Relaxed structures: Ag2ZrCl6

Films of Ag2ZrCl6 were cut with (10-10), (11-20) or (10-11) faces. Each has the bulk's composition, and bare surfaces. Indices refer to the conventional cell of the ordered crystal (R-3). The in-plane lattice was held at the bulk's, and all atoms relaxed.

Ag2ZrCl6 (R-3), relaxed in PBEsol (VASP):
{"group": "R-3", "cell": {"a": 6.588, "c": 17.512}, "sites": [["Ag", "6c", 0, 0, 0.1995], ["Cl", "18f", 0.0164, 0.3739, 0.7482], ["Zr", "3a", 0, 0, 0]]}

The (11-20) surface of Ag2ZrCl6 (R-3), 9.9 Å film, relaxed in PBEsol (VASP):
27
Lattice="9.5884 -0.0139 0 -0.5283 6.9477 0 0 0 22.1751" pbc="T T F"
Cl 8.159 6.157 5.643
Cl 3.725 2.061 5.921
Ag 7.631 1.063 6.551
Cl 6.798 3.165 7.113
Cl 4.512 5.592 7.52
Ag -0.307 6.426 7.681
Zr 4.391 3.276 7.785
Cl 2.099 3.373 8.641
Cl 1.298 6.717 9.409
Cl 5.005 2.152 9.844
Cl 7.52 5.483 9.806
Cl 8.737 1.919 9.851
Zr 0 0 11.088
Ag 6.947 3.315 11.064
Ag 2.113 3.619 11.111
Cl 4.055 4.782 12.332
Cl 0.323 5.015 12.324
Cl 1.54 1.451 12.369
Cl 7.762 0.217 12.766
Cl 6.961 3.561 13.534
Zr 4.669 3.658 14.39
Ag 9.367 0.508 14.494
Cl 4.548 1.341 14.655
Cl 2.262 3.768 15.062
Ag 1.429 5.871 15.624
Cl 5.335 4.873 16.254
Cl 0.901 0.777 16.532

The (10-11) surface of Ag2ZrCl6 (R-3), 10.9 Å film, relaxed in PBEsol (VASP):
18
Lattice="6.9677 0.0079 0 -3.12 5.8011 0 0 0 22.4068" pbc="T T F"
Cl 0.737 5.102 6.434
Cl -0.924 2.098 6.836
Ag 2.831 5.586 7.87
Cl 2.322 2.492 8.118
Zr 0.16 3.691 8.303
Cl -1.912 4.911 8.792
Ag 3.847 1.886 9.984
Cl 1.278 5.178 10.013
Cl -0.437 2.199 10.27
Cl 3.569 3.225 12.137
Cl 1.855 0.246 12.394
Ag -0.714 3.538 12.423
Cl 5.044 0.513 13.614
Zr 2.972 1.733 14.104
Cl 0.811 2.933 14.289
Ag -2.819 5.639 14.537
Cl 4.057 3.326 15.571
Cl 2.396 0.322 15.973
